Relaxed structures from a DFT study of atomic Si adsorbed on Al/Ni-terminated NiAl(110)

They can include metastable forms and reference structures, such as a clean host or a free molecule. Learned potentials proposed many of the starting structures, and made any amorphous part.

A slab (Al32Ni32Si), relaxed in rev-vdW-DF2 with the first 32 atoms held:
65
Lattice="9.9787 0 0 -3.3262 9.408 0 0 0 20" pbc="T T F"
Ni 0 0 6
Al 2.495 0 6
Ni 4.989 0 6
Al 7.484 0 6
Al -0.832 2.352 6
Ni 1.663 2.352 6
Al 4.158 2.352 6
Ni 6.652 2.352 6
Ni -1.663 4.704 6
Al 0.832 4.704 6
Ni 3.326 4.704 6
Al 5.821 4.704 6
Al -2.495 7.056 6
Ni 0 7.056 6
Al 2.495 7.056 6
Ni 4.989 7.056 6
Al 0.832 1.176 8.037
Ni 3.326 1.176 8.037
Al 5.821 1.176 8.037
Ni 8.316 1.176 8.037
Ni 0 3.528 8.037
Al 2.495 3.528 8.037
Ni 4.989 3.528 8.037
Al 7.484 3.528 8.037
Al -0.832 5.88 8.037
Ni 1.663 5.88 8.037
Al 4.158 5.88 8.037
Ni 6.653 5.88 8.037
Ni -1.663 8.232 8.037
Al 0.832 8.232 8.037
Ni 3.326 8.232 8.037
Al 5.821 8.232 8.037
Ni 0.002 0.002 10.032
Al 7.488 0.006 10.046
Ni 1.662 2.349 10.032
Al -0.832 2.352 10.045
Al 4.158 2.352 10.048
Ni 6.653 2.355 10.032
Al 0.827 4.698 10.046
Ni 3.325 4.711 10.043
Al 5.817 4.707 10.045
Ni 8.313 4.703 10.032
Al -2.495 7.056 10.048
Ni 0.006 7.057 10.043
Ni 4.982 7.055 10.043
Al -0.828 9.405 10.045
Ni 1.664 9.401 10.043
Al 2.494 7.056 10.153
Ni 3.32 1.182 11.966
Ni 8.334 1.204 11.971
Ni -0.02 3.501 11.971
Ni 4.995 3.522 11.966
Ni 6.66 5.877 11.966
Ni -1.671 8.236 11.966
Ni 1.563 5.74 12.103
Ni 3.425 8.373 12.103
Al 0.833 1.175 12.173
Al 5.811 1.206 12.174
Al 2.504 3.499 12.174
Al 7.482 3.53 12.173
Al -0.863 5.88 12.174
Al 4.196 5.853 12.158
Al 5.851 8.233 12.174
Al 0.792 8.26 12.158
Si 2.494 7.056 13.699

A slab (Al32Ni32Si), relaxed in rev-vdW-DF2 with the first 32 atoms held:
65
Lattice="9.9787 0 0 -3.3262 9.408 0 0 0 20" pbc="T T F"
Ni 0 0 6
Al 2.495 0 6
Ni 4.989 0 6
Al 7.484 0 6
Al -0.832 2.352 6
Ni 1.663 2.352 6
Al 4.158 2.352 6
Ni 6.652 2.352 6
Ni -1.663 4.704 6
Al 0.832 4.704 6
Ni 3.326 4.704 6
Al 5.821 4.704 6
Al -2.495 7.056 6
Ni 0 7.056 6
Al 2.495 7.056 6
Ni 4.989 7.056 6
Al 0.832 1.176 8.037
Ni 3.326 1.176 8.037
Al 5.821 1.176 8.037
Ni 8.316 1.176 8.037
Ni 0 3.528 8.037
Al 2.495 3.528 8.037
Ni 4.989 3.528 8.037
Al 7.484 3.528 8.037
Al -0.832 5.88 8.037
Ni 1.663 5.88 8.037
Al 4.158 5.88 8.037
Ni 6.653 5.88 8.037
Ni -1.663 8.232 8.037
Al 0.832 8.232 8.037
Ni 3.326 8.232 8.037
Al 5.821 8.232 8.037
Ni 4.982 0.028 10.044
Ni 9.973 0.001 10.031
Ni 1.653 2.362 10.04
Al 4.138 2.36 10.048
Al 0.812 4.719 10.047
Ni 3.311 4.717 10.015
Ni 8.29 4.702 10.04
Ni -0.02 7.07 10.036
Ni 4.975 7.062 10.041
Al 2.484 0.013 10.075
Al 7.478 0.017 10.06
Al 9.131 2.35 10.06
Ni 6.625 2.373 10.062
Al 5.807 4.72 10.052
Al 2.475 7.073 10.05
Al 7.466 7.057 10.08
Ni 3.313 1.22 11.993
Ni 8.308 1.174 11.993
Ni -0.003 3.554 11.968
Ni 4.861 3.616 12.008
Ni 1.614 5.917 11.966
Ni 6.601 5.866 12.007
Ni -1.685 8.246 11.996
Ni 3.299 8.241 11.975
Al 0.819 1.187 12.164
Al 5.825 1.165 12.181
Al 7.528 3.529 12.168
Al 2.435 3.577 12.158
Al -0.867 5.901 12.167
Al 4.09 5.924 12.163
Al 5.806 8.235 12.167
Al 0.8 8.261 12.168
Si 5.679 3.147 13.975
